Relaxed structures from a DFT study of these cases:
- Hf(NO3)4 adsorbed on a full inhibitor layer of (dimethylamino)trimethylsilane (bound by SiMe3(NMe2) + H* → SiC3H9* + C2H7N; 2.8 per nm²) on amorphous SiO2 with 4.1 OH per nm²
- the reaction O-[C3H9Si]* + Hf(NO3)4 → O-Hf(NO3)3* + [C3H9Si]NO3 at a full inhibitor layer of (dimethylamino)trimethylsilane (bound by SiMe3(NMe2) + H* → SiC3H9* + C2H7N; 2.8 per nm²) on amorphous SiO2 with 4.1 OH per nm²
- the reaction O-H* + Hf(NO3)4 → O-Hf(NO3)3* + HNO3 at a full inhibitor layer of (dimethylamino)trimethylsilane (bound by SiMe3(NMe2) + H* → SiC3H9* + C2H7N; 2.8 per nm²) on amorphous SiO2 with 4.1 OH per nm²
- Hf(NO3)4 adsorbed on a full inhibitor layer of (dimethylamino)trimethylsilane (bound by SiMe3(NMe2) + H* → SiC3H9* + C2H7N; 2.8 per nm²), less one molecule per cell, on amorphous SiO2 with 4.1 OH per nm²
- the reaction O-H* + Hf(NO3)4 → O-Hf(NO3)3* + HNO3 at a full inhibitor layer of (dimethylamino)trimethylsilane (bound by SiMe3(NMe2) + H* → SiC3H9* + C2H7N; 2.8 per nm²), less one molecule per cell, on amorphous SiO2 with 4.1 OH per nm²
- the reaction O-[C3H9Si]* + Hf(NO3)4 → O-Hf(NO3)3* + [C3H9Si]NO3 at a full inhibitor layer of (dimethylamino)trimethylsilane (bound by SiMe3(NMe2) + H* → SiC3H9* + C2H7N; 2.8 per nm²), less one molecule per cell, on amorphous SiO2 with 4.1 OH per nm²

They can include metastable forms and reference structures, such as a clean host or a free molecule. Learned potentials proposed many of the starting structures, and made any amorphous part.

A slab (C12H44HfN4O72Si33), relaxed in r2SCAN+rVV10 with the first 34 atoms held:
166
Lattice="12.0481 0 0 -0.1842 12.0409 0 0 0 30" pbc="T T F"
H 6.495 8.504 6
H 1.397 2.37 6.221
H 5.891 4.253 6.189
H 11.44 11.547 6.235
O 0.269 11.591 6.618
O 0.771 2.226 6.933
O 8.161 3.645 7.092
H 10.633 4.226 7.212
Si 6.606 3.958 7.436
Si 6.571 8.685 7.449
Si 0.771 0.764 7.654
O 7.192 10.182 7.744
H 2.94 4.14 7.884
Si 9.444 3.98 8.027
O 5.941 2.668 8.148
O 7.549 7.546 8.092
O 5.076 8.57 8.086
O 2.237 0.405 8.21
O 6.488 5.182 8.481
O 9.145 0.083 8.704
O 11.695 0.874 8.784
O 9.067 5.368 8.81
O 3.884 10.753 8.875
O 9.703 2.679 8.951
Si 7.654 6.183 8.968
Si 7.948 10.878 9.001
Si 3.326 0.06 9.346
Si 10.2 1.178 9.301
Si 4.285 9.267 9.312
O 8.806 9.659 9.647
O 2.968 8.441 9.835
O 6.863 11.426 10.101
O 5.329 9.28 10.562
O 2.308 11.819 10.685
Si 3.016 4.312 9.319
O 3.067 5.907 9.432
Si 5.346 2.514 9.641
O 4.469 1.16 9.657
O 4.363 3.733 9.997
O 1.779 3.646 10.126
O 7.435 6.379 10.601
Si 2.848 7.017 10.553
O 6.582 2.647 10.671
O 10.346 1.126 10.914
O 1.382 6.748 11.205
Si 9.157 9.487 11.235
O 10.628 10.084 11.468
O 11.773 3.293 11.601
O 4.102 7.041 11.595
O 9.067 3.236 11.697
Si 1.346 3.361 11.663
Si 7.087 11.528 11.697
O 9.011 7.984 11.816
Si 10.465 2.406 11.91
Si 7.614 2.515 11.892
Si 4.97 8.395 11.913
Si 1.973 0.343 12.096
O 7.904 0.928 12.057
Si 7.71 7.035 12.085
O 8.121 10.373 12.097
O 2.026 1.973 12.177
O 0.249 11.978 12.297
O 6.396 7.912 12.496
O 1.805 4.617 12.614
O 5.769 11.345 12.607
Si 1.216 6.145 12.71
Si 11.322 10.779 12.75
O 4.018 9.283 12.872
O 2.681 11.64 13.213
O 7.024 3.06 13.29
O 0.187 9.58 13.342
O 11.814 6.02 13.425
O 7.995 6.102 13.417
O 10.595 2.003 13.473
O 1.902 7.349 13.578
O 10.202 11.458 13.72
Si 3.346 10.335 13.907
Si 5.8 11.552 14.238
H 3.831 2.58 14.343
H 9.642 3.725 14.296
Si 1.108 8.619 14.259
H 4.463 4.227 14.43
Si 10.022 0.831 14.469
O 5.908 1.082 14.489
Si 7.109 2.153 14.646
H 5.806 8.423 14.63
H 9.212 9.076 14.633
O 8.494 1.315 14.747
O 2.272 9.568 14.838
Si 8.628 5.702 14.89
O 4.477 10.9 14.887
O 7.089 10.899 14.884
H 1.512 0.934 14.967
C 3.988 3.428 15.01
O 9.039 4.104 14.95
Si 11.559 6.457 14.999
O 9.976 6.55 15.097
H 3.007 3.792 15.32
O 0.098 7.947 15.314
H 1.058 2.479 15.69
C 6.027 8.422 15.694
C 9.093 9.326 15.69
H 3.325 6.119 15.793
O 10.709 0.811 15.899
C 1.346 1.45 15.917
H 9.643 10.253 15.865
O 6.666 2.985 15.951
O 0.24 5.474 16.037
H 6.31 7.41 15.955
Si 7.323 9.719 16.032
H -0.026 10.298 16.057
H 5.111 8.662 16.236
O 7.852 5.891 16.307
H 2.625 7.66 16.298
H 9.563 8.553 16.277
H 2.301 1.463 16.44
Si 5.059 3.014 16.478
H 8.947 3.357 16.574
C 2.841 6.641 16.619
H 4.464 0.577 16.732
Si -0.002 0.581 16.85
C 0.151 10.805 17.004
O 9.062 2.601 17.22
H 5.462 5.259 17.294
Si 1.303 5.833 17.298
H 1.185 10.611 17.299
C 4.686 1.425 17.379
H 3.569 6.74 17.427
H 2.171 3.506 17.513
C 4.978 4.377 17.714
H 11.541 10.341 17.741
C 7.072 10.509 17.698
H 6.059 10.92 17.752
H 3.949 4.644 17.923
H 7.78 11.327 17.858
H 5.55 1.164 17.999
H 0.257 7.964 18.024
H 3.847 1.569 18.066
C 1.602 4.202 18.127
O 9.651 7.521 18.077
O 10.123 4.921 18.164
N 8.257 2.753 18.265
H 0.64 3.745 18.339
Hf 8.111 6.055 18.292
O 6.205 7.192 18.268
C 11.646 1.253 18.531
H 11.307 2.287 18.501
O 7.714 3.86 18.463
C 0.642 7.073 18.52
H 7.165 9.81 18.531
H 5.439 4.092 18.657
H 10.85 0.648 18.976
O 8.099 1.803 18.962
H 2.116 4.327 19.083
H 1.491 7.382 19.138
N 9.322 8.323 19.06
H 0.462 1.204 19.198
H 11.926 6.698 19.198
O 9.944 9.305 19.314
N 10.232 4.86 19.444
N 5.796 6.73 19.403
O 8.289 7.924 19.67
O 6.608 5.866 19.9
O 4.769 7.05 19.911
O 11.119 4.301 20.014
O 9.277 5.463 20.062

A slab (C12H43HfN3O69Si33), relaxed in r2SCAN+rVV10 with the first 34 atoms held:
161
Lattice="12.0481 0 0 -0.1842 12.0409 0 0 0 30" pbc="T T F"
H 6.495 8.504 6
H 1.397 2.37 6.221
H 5.891 4.253 6.189
H 11.44 11.547 6.235
O 0.269 11.591 6.618
O 0.771 2.226 6.933
O 8.161 3.645 7.092
H 10.633 4.226 7.212
Si 6.606 3.958 7.436
Si 6.571 8.685 7.449
Si 0.771 0.764 7.654
O 7.192 10.182 7.744
H 2.94 4.14 7.884
Si 9.444 3.98 8.027
O 5.941 2.668 8.148
O 7.549 7.546 8.092
O 5.076 8.57 8.086
O 2.237 0.405 8.21
O 6.488 5.182 8.481
O 9.145 0.083 8.704
O 11.695 0.874 8.784
O 9.067 5.368 8.81
O 3.884 10.753 8.875
O 9.703 2.679 8.951
Si 7.654 6.183 8.968
Si 7.948 10.878 9.001
Si 3.326 0.06 9.346
Si 10.2 1.178 9.301
Si 4.285 9.267 9.312
O 8.806 9.659 9.647
O 2.968 8.441 9.835
O 6.863 11.426 10.101
O 5.329 9.28 10.562
O 2.308 11.819 10.685
Si 3.033 4.302 9.321
O 3.094 5.898 9.434
Si 5.358 2.504 9.646
O 4.471 1.156 9.656
O 4.379 3.725 10.004
O 1.795 3.63 10.125
Si 2.865 7.013 10.547
O 7.396 6.396 10.578
O 6.595 2.612 10.678
O 10.356 1.123 10.913
O 1.395 6.739 11.184
Si 9.136 9.488 11.24
O 10.594 10.1 11.509
O 11.776 3.282 11.591
O 4.108 7.048 11.6
O 9.067 3.215 11.724
Si 1.348 3.342 11.657
Si 7.072 11.525 11.704
O 9.005 7.975 11.786
Si 10.471 2.394 11.921
Si 7.621 2.475 11.908
Si 4.979 8.4 11.925
Si 1.963 0.326 12.096
O 7.951 0.896 12.059
Si 7.696 7.038 12.051
O 8.075 10.342 12.103
O 2.02 1.955 12.189
O 0.241 11.96 12.292
O 6.398 7.915 12.523
O 1.811 4.6 12.604
O 5.746 11.422 12.621
Si 1.209 6.122 12.676
Si 11.324 10.769 12.78
O 4.041 9.275 12.909
O 2.65 11.595 13.205
O 6.995 2.961 13.304
O 7.998 6.043 13.305
O 11.778 5.999 13.328
O 0.184 9.553 13.351
O 10.634 1.995 13.484
O 1.89 7.305 13.578
O 10.264 11.459 13.81
Si 3.326 10.314 13.928
H 9.669 3.685 14.288
Si 1.086 8.567 14.261
Si 5.793 11.546 14.265
H 4.422 4.113 14.353
Si 10.116 0.855 14.54
H 3.804 2.462 14.454
H 8.819 8.565 14.461
O 6.012 1.046 14.66
Si 7.212 2.15 14.714
O 8.574 1.268 14.835
O 8.918 3.994 14.811
Si 8.562 5.59 14.777
O 7.04 10.753 14.826
Si 11.527 6.353 14.917
O 2.254 9.517 14.851
O 4.435 10.937 14.898
C 3.987 3.37 15.03
H 1.636 0.413 15.105
O 9.948 6.35 15.088
H 5.815 8.005 15.224
H 9.592 9.926 15.223
O 0.045 7.85 15.265
H 3.02 3.759 15.357
C 8.984 9.048 15.427
O 10.869 0.889 15.947
O 0.283 5.354 15.889
O 6.727 3.029 15.975
H 3.275 6.253 15.991
H 11.568 10 15.985
C 1.604 0.766 16.138
H 1.695 1.853 16.109
O 7.607 5.868 16.063
H 9.542 8.392 16.072
Si 7.395 9.713 16.064
C 5.946 8.54 16.169
H 5.038 9.109 16.376
Si 5.134 3.084 16.465
H 2.448 7.716 16.526
H 2.477 0.356 16.647
C 2.698 6.693 16.807
Si 0.007 0.244 16.922
H 4.717 0.699 17.013
H 5.443 5.474 16.96
H 6.024 7.803 16.961
C 11.712 10.44 16.966
Si 1.167 5.732 17.264
H 0.566 10.001 17.402
H 2.196 3.46 17.51
H 8.325 11.501 17.484
C 4.772 1.635 17.57
C 5.172 4.597 17.557
H 10.863 10.129 17.582
C 7.575 10.717 17.622
O 9.726 4.917 17.653
H 3.352 6.776 17.679
O 9.997 2.763 17.888
H 11.703 7.585 17.92
H 6.63 11.204 17.878
N 9.343 3.743 17.993
Hf 7.712 5.796 18.036
O 8.9 7.596 18.032
H 3.837 1.763 18.119
C 1.531 4.107 18.081
H 4.251 4.826 18.089
H 0.582 3.582 18.197
H 5.58 1.551 18.303
H 5.884 4.315 18.337
C 0.175 6.777 18.438
O 8.132 3.741 18.476
H 7.874 10.107 18.476
C 11.898 0.766 18.7
H 0.06 1.81 18.912
H 11.497 6.175 18.985
O 6.343 7.177 19.02
H 10.901 0.533 19.079
H 1.96 4.248 19.077
H 0.839 7.24 19.174
H 0.561 0.159 19.268
N 9.287 7.537 19.276
O 8.946 6.442 19.834
O 9.883 8.418 19.806
O 6.603 5.303 20.035
N 6.027 6.432 20.053
O 5.27 6.805 20.893

A slab (C12H44HfN4O72Si33), relaxed in r2SCAN+rVV10 with the first 34 atoms held:
166
Lattice="12.0481 0 0 -0.1842 12.0409 0 0 0 30" pbc="T T F"
H 6.495 8.504 6
H 1.397 2.37 6.221
H 5.891 4.253 6.189
H 11.44 11.547 6.235
O 0.269 11.591 6.618
O 0.771 2.226 6.933
O 8.161 3.645 7.092
H 10.633 4.226 7.212
Si 6.606 3.958 7.436
Si 6.571 8.685 7.449
Si 0.771 0.764 7.654
O 7.192 10.182 7.744
H 2.94 4.14 7.884
Si 9.444 3.98 8.027
O 5.941 2.668 8.148
O 7.549 7.546 8.092
O 5.076 8.57 8.086
O 2.237 0.405 8.21
O 6.488 5.182 8.481
O 9.145 0.083 8.704
O 11.695 0.874 8.784
O 9.067 5.368 8.81
O 3.884 10.753 8.875
O 9.703 2.679 8.951
Si 7.654 6.183 8.968
Si 7.948 10.878 9.001
Si 3.326 0.06 9.346
Si 10.2 1.178 9.301
Si 4.285 9.267 9.312
O 8.806 9.659 9.647
O 2.968 8.441 9.835
O 6.863 11.426 10.101
O 5.329 9.28 10.562
O 2.308 11.819 10.685
Si 2.988 4.312 9.332
O 2.982 5.906 9.489
O 4.476 1.167 9.669
Si 5.357 2.53 9.671
O 4.355 3.749 9.983
O 1.764 3.633 10.153
O 7.363 6.454 10.54
Si 2.833 7.034 10.608
O 6.522 2.702 10.81
O 10.32 1.078 10.904
Si 9.266 9.528 11.191
O 1.405 6.787 11.358
O 10.748 10.093 11.368
O 11.772 3.215 11.649
O 4.134 7.041 11.598
O 9.072 3.159 11.739
Si 1.338 3.333 11.692
O 9.062 8.023 11.727
Si 7.117 11.449 11.72
Si 4.967 8.418 11.924
Si 10.464 2.315 11.956
Si 7.618 2.474 11.992
Si 7.713 7.143 11.952
Si 2.033 0.361 12.108
O 7.804 0.881 12.075
O 8.301 10.44 12.09
O 2.099 1.985 12.2
O 0.303 12.02 12.287
O 6.427 7.998 12.491
O 1.772 4.584 12.666
Si 11.505 10.705 12.659
Si 1.199 6.105 12.833
O 5.96 11.028 12.775
O 3.942 9.243 12.864
O 0.526 9.519 12.957
O 8.078 6.103 13.137
O 2.755 11.646 13.207
O 10.638 1.751 13.439
O 7.255 2.864 13.538
O 11.802 5.972 13.575
O 1.898 7.246 13.779
O 10.491 11.176 13.843
Si 3.315 10.304 13.922
Si 1.099 8.627 14.173
H 5.226 3.777 14.261
Si 5.904 11.228 14.412
Si 10.263 0.595 14.512
H 3.494 3.641 14.475
O 6.111 0.773 14.624
H 4.212 6.439 14.567
Si 8.293 6.417 14.72
O 8.669 0.788 14.772
Si 7.365 1.767 14.789
H 7.325 4.442 14.813
O 2.201 9.581 14.858
O 4.464 10.735 14.935
H 1.933 0.602 14.996
C 4.456 3.555 14.997
Si 11.417 6.629 15.044
O 11.824 8.217 15.002
H 7.494 8.631 14.963
O 9.832 6.408 15.164
H 4.557 2.523 15.327
O 7.543 7.707 15.257
O 6.969 10.394 15.296
O 7.585 5.114 15.473
H 1.719 2.258 15.556
C 4.407 6.494 15.641
O 9.501 3.287 15.684
O 11.658 3.559 15.823
H 5.402 6.92 15.78
O 11.048 0.765 15.887
C 1.811 1.223 15.882
O 7.122 2.596 16.123
H 3.685 7.182 16.079
N 10.559 3.718 16.261
O 0.141 6.076 16.337
Si 4.319 4.788 16.36
H 2.732 1.124 16.464
H 0.242 10.237 16.546
H 1.94 4.415 16.806
H 9.373 10.115 16.776
Si 0.341 0.655 16.865
Si 6.973 10.454 17.015
H 1.914 8.446 17.148
H 6.224 0.769 17.259
Hf 8.08 3.83 17.333
H 4.8 11.559 17.343
C 2.858 4.313 17.391
O 10.287 4.318 17.358
H 5.265 8.72 17.361
H 10.885 8.753 17.381
C 0.384 10.929 17.375
H 9.058 11.751 17.353
O 5.681 4.573 17.515
C 8.752 10.709 17.451
H 6.879 8.016 17.574
C 5.831 11.802 17.609
H 2.951 3.261 17.672
C 6.273 8.902 17.739
H 9.84 7.403 17.783
H 1.395 10.777 17.761
Si 0.203 6.774 17.877
O 8.024 5.932 17.987
C 1.768 7.775 17.996
C 10.78 7.893 18.036
H 2.652 7.148 18.095
O 9.083 2.075 18.193
H 11.728 10.66 18.164
H 11.977 2.706 18.257
H 2.739 4.899 18.298
C 0.13 1.649 18.418
H 8.96 10.384 18.472
O 4.763 6.307 18.601
N 5.449 5.333 18.729
H 5.891 11.81 18.701
H 6.19 9.057 18.82
O 7.104 2.534 18.864
H 1.715 8.399 18.893
H 11.378 1.246 19.039
H 1.062 1.572 18.988
N 8.118 1.767 18.997
H 0.671 4.574 18.982
H 10.695 8.264 19.06
C 0.195 5.515 19.249
N 8.485 5.747 19.201
O 8.753 4.535 19.443
H 11.235 5.283 19.592
O 5.978 4.885 19.698
O 8.179 0.862 19.772
O 8.618 6.647 19.971
H 0.745 5.934 20.097

A slab (C9H35HfN3O69Si32), relaxed in r2SCAN+rVV10 with the first 34 atoms held:
149
Lattice="12.0481 0 0 -0.1842 12.0409 0 0 0 30" pbc="T T F"
H 6.495 8.504 6
H 1.397 2.37 6.221
H 5.891 4.253 6.189
H 11.44 11.547 6.235
O 0.269 11.591 6.618
O 0.771 2.226 6.933
O 8.161 3.645 7.092
H 10.633 4.226 7.212
Si 6.606 3.958 7.436
Si 6.571 8.685 7.449
Si 0.771 0.764 7.654
O 7.192 10.182 7.744
H 2.94 4.14 7.884
Si 9.444 3.98 8.027
O 5.941 2.668 8.148
O 7.549 7.546 8.092
O 5.076 8.57 8.086
O 2.237 0.405 8.21
O 6.488 5.182 8.481
O 9.145 0.083 8.704
O 11.695 0.874 8.784
O 9.067 5.368 8.81
O 3.884 10.753 8.875
O 9.703 2.679 8.951
Si 7.654 6.183 8.968
Si 7.948 10.878 9.001
Si 3.326 0.06 9.346
Si 10.2 1.178 9.301
Si 4.285 9.267 9.312
O 8.806 9.659 9.647
O 2.968 8.441 9.835
O 6.863 11.426 10.101
O 5.329 9.28 10.562
O 2.308 11.819 10.685
Si 3.004 4.292 9.329
O 3.007 5.887 9.481
O 4.478 1.162 9.666
Si 5.364 2.521 9.665
O 4.372 3.744 9.988
O 1.791 3.568 10.128
O 7.331 6.424 10.537
Si 2.845 7.024 10.585
O 6.549 2.683 10.775
O 10.355 1.098 10.903
Si 9.216 9.507 11.205
O 1.407 6.776 11.303
O 10.702 10.033 11.443
O 11.776 3.244 11.618
O 4.129 7.051 11.596
Si 1.345 3.294 11.667
O 9.042 7.985 11.686
Si 7.115 11.503 11.722
O 9.089 3.19 11.763
Si 10.481 2.339 11.95
Si 7.708 7.108 11.938
Si 4.98 8.409 11.926
O 7.931 0.903 11.999
Si 7.634 2.482 11.965
Si 1.987 0.291 12.118
O 8.192 10.375 12.099
O 2.019 1.916 12.214
O 0.286 11.866 12.317
O 6.429 7.961 12.505
O 1.827 4.551 12.602
Si 1.226 6.059 12.759
Si 11.435 10.613 12.76
O 5.923 11.319 12.811
O 4.05 9.259 12.931
O 8.094 6.074 13.128
O 2.687 11.564 13.222
O 0.303 9.373 13.251
O 10.697 1.79 13.444
O 11.792 5.915 13.416
O 7.151 2.873 13.466
O 1.938 7.162 13.732
O 10.385 11.196 13.852
Si 3.326 10.28 13.967
Si 1.109 8.457 14.315
Si 10.223 0.632 14.483
Si 5.865 11.439 14.457
Si 8.475 6.549 14.636
H 7.734 8.786 14.628
O 8.641 0.895 14.676
Si 7.403 1.933 14.798
O 6.115 0.951 14.897
H 6.693 5.281 14.943
O 8.404 8.125 14.857
O 2.255 9.458 14.879
Si 11.499 6.254 15.003
O 4.426 10.891 14.953
H 1.86 0.487 15.24
O 9.9 6.077 15.183
O 6.954 10.505 15.207
O -0.033 7.799 15.266
O 7.356 5.668 15.536
O 10.924 0.765 15.902
H 1.583 2.068 15.96
O 0.221 5.308 16.035
O 7.573 2.89 16.063
C 1.66 1.002 16.183
H 11.619 10.021 16.215
H 3.138 5.98 16.337
O 5.278 4.409 16.406
H 6.117 7.843 16.616
H 4.772 8.979 16.593
H 2.531 0.851 16.823
H 2.478 7.562 16.766
Si 0.102 0.333 16.935
Si 6.876 10.206 16.882
O 3.71 3.076 17.133
C 2.592 6.531 17.107
C 5.726 8.754 17.074
H 9.089 9.066 17.053
C 0.006 10.518 17.084
N 4.804 3.532 17.218
H 1.038 10.178 17.19
H 9.204 10.822 17.222
Hf 7.313 4.351 17.343
H 5.164 11.958 17.427
Si 0.958 5.72 17.497
C 8.607 9.943 17.482
H 6.991 0.53 17.648
O 9.519 3.975 17.765
C 6.169 11.691 17.758
H 1.43 3.311 17.889
H 11.718 7.817 17.89
H 3.225 6.559 17.999
H 11.494 10.171 17.955
O 5.648 3.195 18.134
O 8.245 6.246 18.093
H 5.516 8.545 18.123
C 11.873 6.875 18.417
H 11.478 2.111 18.5
C 1.212 4.184 18.501
C 11.693 1.049 18.579
O 6.199 5.851 18.611
H 10.896 6.411 18.578
H 8.615 9.843 18.57
N 7.223 6.6 18.804
H 6.114 11.462 18.827
H 10.801 0.546 18.963
N 9.28 3.727 18.995
H 0.33 3.971 19.102
H 2.053 4.323 19.185
H 0.44 0.924 19.318
O 8.005 3.649 19.259
H 0.243 7.108 19.401
O 7.244 7.519 19.562
O 10.11 3.588 19.836

A molecule (C3H9NO3Si), relaxed in r2SCAN+rVV10:
17
C3H9NO3Si
Si -0.121 0.006 -0.198
C -1.286 -0.966 0.869
H -1.109 -0.796 1.93
H -2.316 -0.674 0.647
H -1.2 -2.036 0.671
C -0.073 1.813 0.214
H 0.717 2.321 -0.344
H 0.091 1.988 1.277
H -1.022 2.279 -0.065
C -0.452 -0.275 -2.002
H -1.448 0.088 -2.266
H -0.404 -1.335 -2.253
H 0.273 0.252 -2.625
O 1.471 -0.669 -0.111
N 2.128 -0.666 1.112
O 1.526 -0.182 2.048
O 3.224 -1.148 1.096

A slab (C9H36HfN4O72Si32), relaxed in r2SCAN+rVV10 with the first 34 atoms held:
154
Lattice="12.0481 0 0 -0.1842 12.0409 0 0 0 30" pbc="T T F"
H 6.495 8.504 6
H 1.397 2.37 6.221
H 5.891 4.253 6.189
H 11.44 11.547 6.235
O 0.269 11.591 6.618
O 0.771 2.226 6.933
O 8.161 3.645 7.092
H 10.633 4.226 7.212
Si 6.606 3.958 7.436
Si 6.571 8.685 7.449
Si 0.771 0.764 7.654
O 7.192 10.182 7.744
H 2.94 4.14 7.884
Si 9.444 3.98 8.027
O 5.941 2.668 8.148
O 7.549 7.546 8.092
O 5.076 8.57 8.086
O 2.237 0.405 8.21
O 6.488 5.182 8.481
O 9.145 0.083 8.704
O 11.695 0.874 8.784
O 9.067 5.368 8.81
O 3.884 10.753 8.875
O 9.703 2.679 8.951
Si 7.654 6.183 8.968
Si 7.948 10.878 9.001
Si 3.326 0.06 9.346
Si 10.2 1.178 9.301
Si 4.285 9.267 9.312
O 8.806 9.659 9.647
O 2.968 8.441 9.835
O 6.863 11.426 10.101
O 5.329 9.28 10.562
O 2.308 11.819 10.685
Si 3.009 4.303 9.332
O 2.992 5.897 9.485
O 4.468 1.168 9.663
Si 5.359 2.521 9.659
O 4.38 3.753 9.985
O 1.805 3.593 10.154
O 7.286 6.454 10.512
Si 2.836 7.029 10.596
O 6.549 2.647 10.759
O 10.352 1.101 10.906
Si 9.218 9.484 11.209
O 1.401 6.781 11.33
O 10.703 10.01 11.49
O 11.749 3.28 11.566
O 4.128 7.046 11.595
Si 1.316 3.315 11.676
O 9.015 7.963 11.694
Si 7.125 11.488 11.719
O 9.062 3.189 11.751
Si 10.467 2.367 11.926
Si 7.674 7.087 11.932
Si 4.978 8.407 11.918
Si 7.615 2.471 11.964
Si 2.011 0.295 12.134
O 7.924 0.89 12.052
O 8.209 10.372 12.088
O 1.982 1.927 12.219
O 0.328 11.831 12.374
O 6.418 7.968 12.522
O 1.738 4.566 12.656
Si 1.205 6.1 12.805
Si 11.396 10.636 12.812
O 5.934 11.254 12.793
O 4.021 9.273 12.877
O 7.988 5.96 13.036
O 2.775 11.635 13.246
O 10.726 1.861 13.427
O 7.09 2.887 13.437
O 0.222 9.386 13.373
O 11.776 6.03 13.508
O 1.96 7.205 13.738
O 10.311 11.302 13.829
Si 3.399 10.311 13.953
Si 1.179 8.514 14.347
Si 5.964 11.362 14.442
Si 10.234 0.746 14.497
Si 8.348 6.214 14.6
H 4.307 3.472 14.718
O 9.7 7.126 14.652
O 6.121 0.887 14.834
O 8.695 1.171 14.814
Si 7.297 1.986 14.791
H 5.125 5.037 14.827
Si 11.215 6.666 14.91
H 6.627 7.601 14.871
O 2.321 9.51 14.858
O 4.553 10.772 14.958
O 7.157 10.558 15.142
H 1.497 2.516 15.382
C 4.613 4.265 15.406
O 8.795 4.859 15.362
O 7.115 6.928 15.357
O 0.138 7.856 15.415
H 8.153 4.2 15.722
H 1.804 11.833 15.681
H 3.704 4.71 15.823
O 11.042 0.799 15.86
O 7.101 2.989 16.05
H 10.32 5.053 16.034
H 9.922 10.128 16.141
O 11.165 5.574 16.169
H 0.304 3.463 16.259
C 1.035 2.662 16.365
H 9.247 8.554 16.561
C 1.351 11.765 16.669
Si 5.682 3.602 16.778
C 9.25 9.608 16.827
Si 7.55 10.348 16.776
H 0.944 10.76 16.801
Si 0.265 1.051 16.895
H 4.518 1.42 17.033
H 1.815 2.999 17.049
H 6.233 8.27 17.206
H 8.599 0.584 17.328
H 5.233 9.727 17.333
H 2.155 11.886 17.401
H 6.847 0.504 17.546
H 6.866 5.677 17.493
O 2.298 7.853 17.465
C 6.218 9.305 17.548
C 4.803 2.244 17.69
O 1.399 5.869 17.665
N 1.375 7.156 17.747
C 7.594 11.986 17.653
O 10.185 3.857 17.783
H 9.663 9.712 17.835
C 6.233 4.921 17.958
O 9.418 6.534 18.028
H 3.889 2.656 18.129
O 0.241 7.601 18.164
H 5.352 5.437 18.352
H 5.403 1.849 18.511
Hf 11.372 5.619 18.482
C 11.639 0.894 18.617
H 6.344 9.291 18.632
H 7.732 11.797 18.722
H 10.729 1.464 18.785
H 6.764 4.487 18.808
H 11.208 11.883 18.784
N 9.581 3.668 18.91
O 8.746 2.833 19.07
O 0.498 3.85 19.133
N 9.345 7.198 19.143
H 0.33 1.185 19.365
O 8.402 7.852 19.453
O 9.978 4.474 19.822
O 10.397 7.059 19.857
N 0.998 4.447 20.16
O 0.549 5.651 20.294
O 1.783 3.946 20.898
